Relaxed structures: BiTeBr on GeH

In the stack, the two sheets are strained by up to about 3% to share a cell.

The stack (Bi12Br12Ge26H26Te12), relaxed in r2SCAN+rVV10:
88
Lattice="14.6247 0 0 -7.3123 12.6653 0 0 0 24.0517" pbc="T T F"
H -0.001 0.001 7.009
H 10.686 0.974 7.011
H 6.75 1.948 7.012
H 2.811 2.924 7.011
H -1.126 3.898 7.011
H 9.563 4.871 7.012
H 5.625 5.845 7.011
H 1.687 6.82 7.012
H -2.249 7.795 7.012
H 8.439 8.768 7.009
H 4.5 9.741 7.01
H 0.563 10.716 7.012
H -3.373 11.692 7.01
Ge -0.001 0 8.547
Ge 8.444 8.77 8.548
Ge 4.503 9.741 8.549
Ge -3.376 11.695 8.549
Ge 10.685 0.968 8.551
Ge 6.745 1.948 8.552
Ge 2.807 2.928 8.55
Ge -1.127 3.895 8.551
Ge 9.565 4.868 8.552
Ge 5.627 5.849 8.551
Ge 1.687 6.822 8.552
Ge -2.247 7.794 8.552
Ge 0.561 10.715 8.552
Ge 8.433 0.322 9.271
Ge 4.494 1.303 9.266
Ge 0.559 2.273 9.263
Ge 11.249 3.241 9.269
Ge 7.313 4.222 9.269
Ge 3.375 5.201 9.27
Ge -0.562 6.169 9.272
Ge 10.13 7.143 9.267
Ge 6.194 8.121 9.264
Ge 2.251 9.094 9.271
Ge -1.689 10.069 9.269
Ge -5.624 11.044 9.257
Ge 5.063 12.012 9.261
H 8.436 0.323 10.809
H 4.496 1.305 10.803
H 0.554 2.273 10.798
H 11.247 3.244 10.807
H 7.314 4.222 10.809
H 3.373 5.197 10.809
H -0.563 6.171 10.811
H 10.131 7.147 10.805
H 6.195 8.116 10.8
H 2.252 9.09 10.809
H -1.686 10.072 10.807
H -5.622 11.046 10.79
H 5.061 12.008 10.796
Br 5.188 0.161 13.442
Br 8.842 2.283 13.432
Br -2.123 4.395 13.436
Br 5.185 4.391 13.433
Br 1.529 6.505 13.431
Br 8.832 6.499 13.439
Br -2.13 8.605 13.438
Br 5.175 8.619 13.446
Br 1.526 10.728 13.434
Br 12.499 0.182 13.454
Br 1.541 2.281 13.45
Br -5.787 10.718 13.465
Bi 0.309 0.171 15.306
Bi 7.623 0.17 15.298
Bi 3.967 2.282 15.301
Bi 11.277 2.281 15.3
Bi 0.309 4.394 15.299
Bi 7.622 4.392 15.298
Bi -3.346 6.502 15.298
Bi 3.966 6.502 15.298
Bi 0.31 8.613 15.298
Bi 7.623 8.611 15.304
Bi -3.344 10.725 15.303
Bi 3.964 10.723 15.302
Te 2.749 0.17 17.079
Te 10.06 0.171 17.079
Te -0.908 2.282 17.079
Te 6.405 2.28 17.079
Te 2.748 4.391 17.078
Te 10.059 4.392 17.079
Te -0.909 6.503 17.077
Te 6.402 6.501 17.079
Te -4.565 8.612 17.079
Te 2.747 8.614 17.078
Te -0.907 10.724 17.078
Te 6.403 10.725 17.079
